Relaxed structures from a DFT study of the step N-H* + SiMe3(NMe2) → N-SiMe3* + HNMe2 on AlN(10-10), with one NH2 on each top Al and one H on each top N

They can include metastable forms, forms that only their symmetry keeps from distorting, and reference structures, such as a clean host or a free molecule. Many lattices were held, and may come from another functional. Learned potentials proposed many of the starting structures, and made any amorphous part.

A slab (48 Al, 3 C, 44 H, 60 N and 1 Si atoms), relaxed in r2SCAN+rVV10 with the first 72 atoms held:
156
Lattice="10.556 0 0 -4.6852 8.7729 0 0 0 27" pbc="T T F"
H 1.182 0.505 4.75
H 3.919 1.971 4.75
H 6.657 3.428 4.75
H -1.161 4.895 4.75
H 1.577 6.352 4.75
H 4.315 7.818 4.75
H 2.739 0.37 5.226
H 5.476 1.83 5.225
H 8.215 3.294 5.226
H 0.396 4.754 5.226
H 3.135 6.218 5.226
H 5.872 7.679 5.226
N 1.778 0.233 5.52
N 4.515 1.695 5.52
N 7.253 3.156 5.521
N -0.566 4.62 5.52
N 2.173 6.081 5.521
N 4.91 7.544 5.52
H 8.093 1.277 6.415
H 0.274 2.738 6.415
H 3.012 4.201 6.415
H 5.75 5.662 6.415
H -2.068 7.125 6.415
H 0.67 8.586 6.415
Al 1.391 0.721 7.24
Al 4.128 2.183 7.24
Al 6.866 3.645 7.24
Al -0.952 5.107 7.24
Al 1.786 6.569 7.24
Al 4.524 8.031 7.24
N 8.298 0.921 7.357
N 0.48 2.384 7.357
N 3.218 3.846 7.357
N 5.956 5.308 7.357
N -1.863 6.77 7.357
N 0.875 8.232 7.357
Al 6.633 0.752 8.207
N 3.023 0.95 8.173
Al 9.371 2.214 8.207
N 5.761 2.412 8.173
Al 1.553 3.676 8.207
N -2.057 3.875 8.173
Al 4.29 5.138 8.207
N 0.681 5.337 8.173
Al 7.028 6.6 8.207
N 3.418 6.799 8.173
Al -0.79 8.062 8.207
N -4.4 8.261 8.173
Al 0.003 0.001 9.963
N 6.924 0.212 9.982
Al 2.741 1.463 9.963
N -0.894 1.674 9.982
Al 5.479 2.925 9.963
N 1.843 3.136 9.982
Al -2.339 4.387 9.963
N 4.581 4.598 9.982
Al 0.398 5.849 9.963
N -3.237 6.06 9.982
Al 3.136 7.311 9.963
N -0.499 7.522 9.982
Al 5.278 0.001 10.881
N 1.648 0.213 10.866
Al 8.016 1.463 10.881
N 4.386 1.676 10.866
Al 0.198 2.925 10.881
N 7.124 3.138 10.866
Al 2.936 4.387 10.881
N -0.694 4.6 10.866
Al 5.673 5.849 10.881
N 2.043 6.062 10.866
Al -2.145 7.311 10.881
N 4.781 7.524 10.866
Al 1.371 0.732 12.653
N 8.294 0.942 12.669
Al 4.107 2.194 12.656
N 0.479 2.407 12.667
Al 6.844 3.655 12.653
N 3.214 3.869 12.668
Al -0.973 5.119 12.655
N 5.952 5.33 12.667
Al 1.764 6.582 12.653
N -1.862 6.794 12.672
Al 4.502 8.042 12.654
N 0.872 8.256 12.669
N 8.49 3.865 13.548
N -4.406 8.252 13.548
Al 6.648 0.732 13.573
N 3.015 0.943 13.555
Al -1.167 2.193 13.566
N 5.754 2.405 13.553
Al 1.569 3.658 13.569
Al 4.307 5.119 13.569
N 0.674 5.333 13.553
Al -3.511 6.579 13.566
N 3.408 6.791 13.553
Al -0.77 8.045 13.578
Al 10.544 0.018 15.321
Al 2.719 1.483 15.327
Al 5.464 2.948 15.326
Al 8.201 4.402 15.322
Al 0.376 5.875 15.326
Al 3.118 7.336 15.325
N 6.923 0.219 15.365
N -0.881 1.68 15.351
N 1.85 3.144 15.357
N 4.59 4.606 15.357
N -3.23 6.061 15.352
N -0.484 7.542 15.375
N 1.653 0.183 16.179
N 4.38 1.67 16.176
N 7.133 3.107 16.179
N -0.691 4.578 16.161
N 2.043 6.044 16.177
N 4.786 7.496 16.163
Al 5.292 0.018 16.32
Al 8.045 1.441 16.288
Al 0.214 2.922 16.284
Al 2.956 4.375 16.284
Al 5.694 5.84 16.286
Al -2.126 7.287 16.288
H 1.43 0.538 17.119
H 4.172 2.049 17.111
H 6.926 3.458 17.123
H -0.908 4.953 17.098
H 1.863 6.344 17.14
H 4.576 7.879 17.099
N 8.497 0.886 17.969
N 0.586 2.447 18.008
N 3.336 3.912 18.007
N 6.066 5.348 18.008
N -1.712 6.715 17.978
N 0.98 8.475 18.094
H 1.972 8.241 18.172
H 9.455 1.081 18.251
H 1.542 2.574 18.322
H 4.289 4.079 18.317
H 7.034 5.394 18.307
H -0.795 7.031 18.291
H -2.355 6.916 18.733
H 2.914 0.928 18.763
H 7.9 1.077 18.76
H -0.023 2.712 18.772
H 2.717 4.123 18.78
H 5.494 5.659 18.784
H 5.97 2.73 19.236
Si 5.197 0.357 19.63
C 3.35 0.662 19.728
C 6.019 2.001 20.053
H -1.875 8.562 20.103
H 7.068 1.904 20.349
H 3.149 1.495 20.41
H 0.509 6.954 20.833
H 5.497 2.447 20.908
H 2.095 7.727 20.933
C 1.016 7.915 20.964
H 0.776 8.288 21.965

A slab (48 Al, 3 C, 44 H, 60 N and 1 Si atoms), relaxed in rev-vdW-DF2 with the first 72 atoms held:
156
Lattice="10.556 0 0 -4.6852 8.7729 0 0 0 27" pbc="T T F"
H 1.182 0.505 4.75
H 3.919 1.971 4.75
H 6.657 3.428 4.75
H -1.161 4.895 4.75
H 1.577 6.352 4.75
H 4.315 7.818 4.75
H 2.739 0.37 5.226
H 5.476 1.83 5.225
H 8.215 3.294 5.226
H 0.396 4.754 5.226
H 3.135 6.218 5.226
H 5.872 7.679 5.226
N 1.778 0.233 5.52
N 4.515 1.695 5.52
N 7.253 3.156 5.521
N -0.566 4.62 5.52
N 2.173 6.081 5.521
N 4.91 7.544 5.52
H 8.093 1.277 6.415
H 0.274 2.738 6.415
H 3.012 4.201 6.415
H 5.75 5.662 6.415
H -2.068 7.125 6.415
H 0.67 8.586 6.415
Al 1.391 0.721 7.24
Al 4.128 2.183 7.24
Al 6.866 3.645 7.24
Al -0.952 5.107 7.24
Al 1.786 6.569 7.24
Al 4.524 8.031 7.24
N 8.298 0.921 7.357
N 0.48 2.384 7.357
N 3.218 3.846 7.357
N 5.956 5.308 7.357
N -1.863 6.77 7.357
N 0.875 8.232 7.357
Al 6.633 0.752 8.207
N 3.023 0.95 8.173
Al 9.371 2.214 8.207
N 5.761 2.412 8.173
Al 1.553 3.676 8.207
N -2.057 3.875 8.173
Al 4.29 5.138 8.207
N 0.681 5.337 8.173
Al 7.028 6.6 8.207
N 3.418 6.799 8.173
Al -0.79 8.062 8.207
N -4.4 8.261 8.173
Al 0.003 0.001 9.963
N 6.924 0.212 9.982
Al 2.741 1.463 9.963
N -0.894 1.674 9.982
Al 5.479 2.925 9.963
N 1.843 3.136 9.982
Al -2.339 4.387 9.963
N 4.581 4.598 9.982
Al 0.398 5.849 9.963
N -3.237 6.06 9.982
Al 3.136 7.311 9.963
N -0.499 7.522 9.982
Al 5.278 0.001 10.881
N 1.648 0.213 10.866
Al 8.016 1.463 10.881
N 4.386 1.676 10.866
Al 0.198 2.925 10.881
N 7.124 3.138 10.866
Al 2.936 4.387 10.881
N -0.694 4.6 10.866
Al 5.673 5.849 10.881
N 2.043 6.062 10.866
Al -2.145 7.311 10.881
N 4.781 7.524 10.866
Al 1.371 0.73 12.668
N 8.292 0.944 12.682
Al 4.108 2.192 12.67
N 0.477 2.409 12.68
Al 6.845 3.653 12.668
N 3.214 3.871 12.681
Al -0.972 5.116 12.669
N 5.951 5.332 12.679
Al 1.764 6.58 12.667
N -1.863 6.796 12.684
Al 4.503 8.04 12.669
N 0.871 8.258 12.682
Al 6.65 0.729 13.602
N 3.014 0.944 13.584
Al -1.166 2.19 13.595
N 5.752 2.407 13.582
Al 1.571 3.655 13.597
N 8.489 3.866 13.577
Al 4.309 5.116 13.597
N 0.673 5.334 13.582
Al -3.509 6.576 13.595
N 3.406 6.792 13.581
Al -0.768 8.043 13.605
N -4.407 8.254 13.577
Al 10.545 0.014 15.361
N 6.922 0.223 15.407
Al 2.721 1.478 15.368
N -0.883 1.683 15.392
Al 5.465 2.943 15.367
N 1.85 3.147 15.397
Al 8.202 4.398 15.362
N 4.59 4.609 15.397
Al 0.377 5.873 15.365
N -3.231 6.065 15.392
Al 3.119 7.334 15.365
N -0.485 7.547 15.415
N 1.65 0.185 16.241
N 4.376 1.672 16.239
N 7.13 3.109 16.241
N -0.694 4.581 16.22
N 2.04 6.046 16.235
N 4.783 7.498 16.223
Al 8.046 1.44 16.348
Al 0.215 2.922 16.339
Al 2.958 4.375 16.339
Al 5.695 5.84 16.343
Al -2.124 7.286 16.345
Al 5.294 0.016 16.381
H 1.418 0.555 17.184
H 4.156 2.066 17.177
H 6.912 3.475 17.189
H -0.921 4.97 17.162
H 1.851 6.36 17.203
H 4.562 7.895 17.163
N 8.514 0.864 18.035
N -1.691 6.695 18.04
N 0.591 2.434 18.074
N 3.345 3.9 18.072
N 6.076 5.335 18.075
H 1.993 8.229 18.242
N 0.99 8.457 18.164
H 9.483 1.068 18.307
H -0.759 7.01 18.341
H 1.557 2.571 18.387
H 4.309 4.077 18.378
H 7.055 5.39 18.371
H 7.92 1.079 18.835
H -0.021 2.727 18.838
H 2.724 4.139 18.847
H -2.328 6.917 18.808
H 2.904 0.924 18.859
H 5.505 5.676 18.852
H 5.972 2.733 19.339
Si 5.204 0.338 19.718
C 3.347 0.646 19.826
C 6.032 1.988 20.152
H -1.882 8.537 20.202
H 7.093 1.886 20.438
H 3.152 1.479 20.523
H 0.512 6.914 20.916
H 5.516 2.424 21.027
H 2.114 7.688 21.015
C 1.027 7.88 21.051
H 0.79 8.253 22.062

A slab (48 Al, 3 C, 44 H, 60 N and 1 Si atoms), relaxed in PBEsol with the first 72 atoms held:
156
Lattice="10.556 0 0 -4.6852 8.7729 0 0 0 27" pbc="T T F"
H 1.182 0.505 4.75
H 3.919 1.971 4.75
H 6.657 3.428 4.75
H -1.161 4.895 4.75
H 1.577 6.352 4.75
H 4.315 7.818 4.75
H 2.739 0.37 5.226
H 5.476 1.83 5.225
H 8.215 3.294 5.226
H 0.396 4.754 5.226
H 3.135 6.218 5.226
H 5.872 7.679 5.226
N 1.778 0.233 5.52
N 4.515 1.695 5.52
N 7.253 3.156 5.521
N -0.566 4.62 5.52
N 2.173 6.081 5.521
N 4.91 7.544 5.52
H 8.093 1.277 6.415
H 0.274 2.738 6.415
H 3.012 4.201 6.415
H 5.75 5.662 6.415
H -2.068 7.125 6.415
H 0.67 8.586 6.415
Al 1.391 0.721 7.24
Al 4.128 2.183 7.24
Al 6.866 3.645 7.24
Al -0.952 5.107 7.24
Al 1.786 6.569 7.24
Al 4.524 8.031 7.24
N 8.298 0.921 7.357
N 0.48 2.384 7.357
N 3.218 3.846 7.357
N 5.956 5.308 7.357
N -1.863 6.77 7.357
N 0.875 8.232 7.357
Al 6.633 0.752 8.207
N 3.023 0.95 8.173
Al 9.371 2.214 8.207
N 5.761 2.412 8.173
Al 1.553 3.676 8.207
N -2.057 3.875 8.173
Al 4.29 5.138 8.207
N 0.681 5.337 8.173
Al 7.028 6.6 8.207
N 3.418 6.799 8.173
Al -0.79 8.062 8.207
N -4.4 8.261 8.173
Al 0.003 0.001 9.963
N 6.924 0.212 9.982
Al 2.741 1.463 9.963
N -0.894 1.674 9.982
Al 5.479 2.925 9.963
N 1.843 3.136 9.982
Al -2.339 4.387 9.963
N 4.581 4.598 9.982
Al 0.398 5.849 9.963
N -3.237 6.06 9.982
Al 3.136 7.311 9.963
N -0.499 7.522 9.982
Al 5.278 0.001 10.881
N 1.648 0.213 10.866
Al 8.016 1.463 10.881
N 4.386 1.676 10.866
Al 0.198 2.925 10.881
N 7.124 3.138 10.866
Al 2.936 4.387 10.881
N -0.694 4.6 10.866
Al 5.673 5.849 10.881
N 2.043 6.062 10.866
Al -2.145 7.311 10.881
N 4.781 7.524 10.866
Al 1.371 0.729 12.662
N 8.292 0.943 12.677
Al 4.108 2.191 12.663
N 0.478 2.407 12.673
Al 6.845 3.652 12.661
N 3.214 3.869 12.675
Al -0.972 5.116 12.663
N 5.952 5.33 12.674
Al 1.764 6.58 12.661
N -1.862 6.795 12.679
Al 4.503 8.039 12.663
N 0.871 8.256 12.676
Al 6.649 0.728 13.59
N 3.015 0.942 13.569
Al -1.166 2.19 13.581
N 5.753 2.404 13.568
Al 1.57 3.654 13.584
N 8.49 3.865 13.564
Al 4.309 5.116 13.583
N 0.673 5.333 13.57
Al -3.509 6.576 13.582
N 3.407 6.791 13.569
Al -0.767 8.042 13.594
N -4.406 8.252 13.564
Al 10.546 0.012 15.345
Al 2.722 1.477 15.348
Al 5.466 2.941 15.348
Al 8.204 4.398 15.346
Al 0.379 5.87 15.35
Al 3.121 7.331 15.349
N 6.921 0.22 15.391
N -0.883 1.682 15.373
N 1.85 3.146 15.377
N 4.59 4.608 15.377
N -3.231 6.064 15.375
N -0.482 7.545 15.399
N 1.651 0.187 16.218
N 4.378 1.671 16.217
N 7.13 3.11 16.218
N -0.692 4.579 16.206
N 2.043 6.043 16.218
N 4.785 7.498 16.209
Al 8.044 1.443 16.318
Al 0.215 2.919 16.314
Al 2.958 4.372 16.312
Al 5.694 5.838 16.317
Al -2.126 7.29 16.316
Al 5.292 0.016 16.361
H -0.934 4.992 17.14
H 4.55 7.919 17.14
H 1.413 0.583 17.155
H 4.146 2.08 17.15
H 6.895 3.495 17.158
H 1.843 6.381 17.178
N 8.524 0.857 17.994
N 0.637 2.391 18.025
N 3.374 3.862 18.028
N 6.1 5.29 18.031
N -1.685 6.686 18.001
N 1.021 8.428 18.129
H 9.501 1.068 18.248
H 2.047 8.281 18.162
H 1.613 2.576 18.295
H 4.353 4.045 18.295
H 7.088 5.397 18.296
H -0.748 7.009 18.29
H 7.94 1.085 18.801
H 0.048 2.657 18.817
H 2.786 4.115 18.825
H 5.54 5.614 18.824
H -2.313 6.911 18.776
H 2.981 1.007 18.997
H 6.032 2.629 19.458
Si 5.269 0.224 19.721
C 3.429 0.552 19.896
H -1.823 8.411 20.135
C 6.127 1.833 20.219
H 7.199 1.709 20.454
H 3.276 1.263 20.727
H 0.569 6.747 20.81
H 2.18 7.503 20.929
C 1.095 7.702 20.984
H 5.653 2.21 21.144
H 0.869 8.03 22.014
